Relaxed structures: R-3m CuInO2(11-20) on P-3m1 MgBe2N2(10-11)

1 cell of CuInO2(11-20) on 2 of MgBe2N2(10-11), with [1-100] along [2-1-1-3]; the film is strained by +4.9% and −4.2% in the plane and +0.0% along its normal. The learned potential PET-MAD placed the film on the substrate, for up to three pairs of terminations. DFT then relaxed up to 6 Å on each side of the interface, with the rest of the substrate held and the rest of the film rigid, and the same atoms of each slab alone.

The interface (28 Be, 14 Cu, 14 In, 14 Mg, 28 N and 28 O atoms), relaxed in r2SCAN+rVV10:
126
Lattice="1.4686 5.6574 0 -5.8744 0 0 0 0 51.2" pbc="T T F"
Be -2.939 2.039 6.796
Be -0.002 2.039 6.796
N -4.407 2.82 7.089
N -1.469 2.82 7.089
Mg -2.937 4.514 7.167
Mg 0 4.514 7.167
N -2.938 0.463 7.399
N -0.001 0.463 7.399
Be -4.407 1.197 7.944
Be -1.47 1.197 7.944
Be -4.406 3.164 8.838
Be -1.469 3.164 8.838
N -2.938 3.962 9.376
N 0 3.962 9.376
Mg -4.406 5.593 9.512
Mg -1.469 5.593 9.512
N -4.406 1.577 9.66
N -1.469 1.577 9.66
Be -2.938 2.381 10.182
Be 0 2.381 10.182
Be -2.937 4.302 11.101
Be 0 4.302 11.101
N -4.406 5.111 11.643
N -1.469 5.111 11.643
Mg -4.406 1.083 11.773
Mg -1.469 1.083 11.773
N -2.937 2.712 11.902
N 0 2.712 11.902
Be -4.406 3.521 12.444
Be -1.469 3.521 12.444
Be -4.406 5.446 13.373
Be -1.469 5.446 13.373
N -4.406 0.598 13.915
N -1.469 0.598 13.915
Mg -2.937 2.226 14.045
Mg 0 2.226 14.045
N -4.406 3.855 14.174
N -1.469 3.855 14.174
Be -2.937 4.665 14.716
Be 0 4.665 14.716
Be -4.406 0.932 15.646
Be -1.469 0.932 15.646
N -2.937 1.741 16.187
N 0 1.741 16.187
Mg -4.406 3.37 16.317
Mg -1.469 3.37 16.317
N -2.937 4.999 16.446
N 0 4.999 16.446
Be -2.937 0.151 16.988
Be 0 0.151 16.988
Be -2.939 2.075 17.923
Be 0.004 2.071 17.926
N -4.385 2.896 18.464
N -1.491 2.887 18.479
Mg -2.946 4.526 18.559
Mg 0.01 4.496 18.608
N -2.938 0.462 18.718
N 0.004 0.481 18.704
Be -1.46 1.27 19.244
Be -4.409 1.278 19.255
Be -4.373 3.207 20.23
Be -1.502 3.181 20.25
N 0.002 3.96 20.76
N -4.406 1.612 20.921
N -1.458 1.591 20.941
N -2.945 3.991 20.948
Mg -1.435 5.567 20.869
Mg -0.021 0.011 21.04
Be 0.014 2.371 21.297
Be -2.942 2.163 21.554
O -5.624 0.331 23.182
O -2.948 1.982 23.209
In -3.379 4.058 23.184
Cu -1.361 1.103 23.558
In -4.35 1.246 24.678
O -4.761 3.386 24.716
Cu -0.526 4.155 24.805
O -2.218 4.797 24.796
Cu -1.362 1.201 26.314
O -3.049 1.903 26.348
O -5.533 0.541 26.379
In -3.526 4.052 26.382
In -4.267 1.227 28.007
O -4.779 3.386 28.007
Cu -0.595 4.062 28.006
O -2.289 4.726 28.007
O -5.513 0.558 29.657
Cu -1.329 1.234 29.655
O -3.023 1.897 29.657
In -3.533 4.055 29.657
In -4.267 1.227 31.306
O -4.779 3.386 31.306
Cu -0.595 4.062 31.305
O -2.289 4.726 31.306
O -5.513 0.558 32.956
Cu -1.329 1.234 32.955
O -3.023 1.897 32.956
In -3.533 4.055 32.956
In -4.267 1.227 34.605
O -4.779 3.386 34.606
Cu -0.595 4.062 34.604
O -2.289 4.726 34.605
O -5.513 0.558 36.255
Cu -1.329 1.234 36.254
O -3.023 1.897 36.255
In -3.533 4.055 36.255
In -4.267 1.227 37.905
O -4.779 3.386 37.905
Cu -0.595 4.062 37.903
O -2.289 4.726 37.905
O -5.513 0.558 39.555
Cu -1.329 1.234 39.553
O -3.023 1.897 39.554
In -3.533 4.055 39.554
In -4.268 1.227 41.168
O -4.779 3.38 41.202
Cu -0.597 4.056 41.203
O -2.289 4.729 41.2
Cu -1.329 1.231 42.698
O -5.551 0.51 42.772
O -2.985 1.944 42.77
In -3.535 4.056 42.926
In -4.267 1.228 44.332
Cu -0.598 4.057 44.349
O -4.852 3.191 44.428
O -2.223 4.918 44.431

The strained slab of R-3m CuInO2(11-20) alone (14 Cu, 14 In and 28 O atoms), relaxed in r2SCAN+rVV10:
56
Lattice="1.4686 5.6574 0 -5.8744 0 0 0 0 34.56" pbc="T T F"
O -5.574 0.358 6.619
O -2.946 2.086 6.619
Cu -1.323 1.221 6.696
In -3.526 4.05 6.742
In -4.26 1.222 8.138
O -4.808 3.334 8.281
Cu -0.588 4.051 8.338
O -2.242 4.767 8.28
Cu -1.322 1.221 9.838
O -3.017 1.899 9.849
O -5.501 0.544 9.85
In -3.525 4.051 9.899
In -4.258 1.221 11.507
O -4.77 3.381 11.507
Cu -0.586 4.057 11.505
O -2.28 4.721 11.507
O -5.504 0.552 13.157
Cu -1.32 1.229 13.155
O -3.014 1.892 13.156
In -3.524 4.05 13.156
In -4.258 1.221 14.806
O -4.77 3.381 14.806
Cu -0.586 4.057 14.805
O -2.28 4.721 14.806
O -5.504 0.552 16.456
Cu -1.32 1.229 16.454
O -3.014 1.892 16.456
In -3.524 4.05 16.456
In -4.258 1.221 18.105
O -4.77 3.381 18.106
Cu -0.586 4.057 18.104
O -2.28 4.721 18.105
O -5.504 0.552 19.755
Cu -1.32 1.229 19.753
O -3.014 1.892 19.755
In -3.524 4.05 19.755
In -4.258 1.221 21.404
O -4.77 3.381 21.405
Cu -0.586 4.057 21.403
O -2.28 4.721 21.404
O -5.504 0.552 23.054
Cu -1.32 1.229 23.053
O -3.014 1.892 23.054
In -3.524 4.05 23.054
In -4.259 1.221 24.667
O -4.769 3.375 24.701
Cu -0.587 4.051 24.703
O -2.28 4.724 24.7
Cu -1.32 1.226 26.198
O -5.542 0.505 26.272
O -2.976 1.939 26.27
In -3.526 4.051 26.426
In -4.257 1.223 27.832
Cu -0.589 4.052 27.849
O -4.843 3.185 27.928
O -2.214 4.913 27.931
